Relaxed structures from a DFT study of the aqueous cleavage of the Si-Si bond of Si(SiH3)F2-SiH3 (a cluster model of silicon) by HF; 4 further explicit waters

They can include metastable forms and fragments. Learned potentials proposed many of the starting structures.

The reactants' complex (3 F, 15 H, 4 O and 3 Si atoms, singlet), relaxed in B3LYP-D4 in a continuum of water:
25
pbc="F F F"
F 1.319 3.214 -1.511
Si 0.455 1.818 -1.488
F 1.668 0.722 -1.368
Si -0.792 1.857 0.506
Si -0.56 1.635 -3.602
F -1.027 -0.388 -1.477
O -0.234 -2.196 -0.172
O 2.275 -1.485 0.441
O -1.195 -1.923 2.377
O 1.408 -1.062 3.015
H -2.239 1.915 0.18
H -0.436 3.068 1.295
H -0.503 0.654 1.318
H -2.035 1.656 -3.45
H -0.154 2.786 -4.453
H -0.136 0.377 -4.265
H -0.671 -1.213 -0.882
H -0.662 -2.15 0.719
H 0.732 -2.002 0.009
H 2.314 -0.639 -0.036
H 2.06 -1.248 1.378
H -1.547 -2.701 2.84
H -1.881 -1.241 2.468
H 1.371 -0.13 3.277
H 0.47 -1.323 2.88

The products' complex (3 F, 15 H, 4 O and 3 Si atoms, singlet), relaxed in B3LYP-D4 in a continuum of water:
25
pbc="F F F"
F -0.321 2.107 0.983
Si 1.183 2.034 0.097
F 2.682 1.956 -0.736
Si -0.003 2.686 -1.821
Si -0.055 -1.491 -1.825
F 1.796 3.179 1.109
O -2.258 0.296 1.493
O -0.121 -0.932 2.199
O 1.378 0.447 0.65
O -0.008 -3.469 1.714
H 0.767 2.564 -3.088
H -0.408 4.115 -1.685
H -1.257 1.898 -1.973
H 0.849 -2.352 -1.025
H -0.64 -2.295 -2.928
H 0.715 -0.364 -2.405
H 2.2 0.018 0.366
H -1.716 1.06 1.195
H -2.631 -0.081 0.68
H -1.047 -0.562 1.957
H 0.525 -0.419 1.588
H -0.888 -3.849 1.552
H -1.146 -0.97 -0.969
H -0.087 -1.926 1.971
H 0.492 -3.65 0.901

An intermediate (3 F, 15 H, 4 O and 3 Si atoms, singlet), relaxed in B3LYP-D4 in a continuum of water:
25
pbc="F F F"
F 0.351 0.583 1.447
Si 1.312 1.138 0.199
F 2.057 2.265 1.26
Si 0.373 2.774 -1.208
Si 3.271 -0.093 -0.226
F 0.455 -0.117 -0.867
O -2.142 -0.251 2.345
O -2.426 -1.892 0.393
O -2.167 -0.299 -1.6
O -0.017 -2.678 -0.032
H 0.866 2.589 -2.601
H -1.111 2.64 -1.249
H 0.693 4.169 -0.797
H 3.565 -0.087 -1.686
H 3.087 -1.516 0.177
H 4.476 0.427 0.477
H -1.212 -0.131 -1.431
H -2.061 -0.656 3.223
H -1.256 0.11 2.141
H -1.495 -2.317 0.302
H -2.368 -1.285 1.219
H -2.598 0.564 -1.503
H -2.462 -1.25 -0.409
H 0.508 -2.89 0.756
H 0.302 -1.797 -0.329
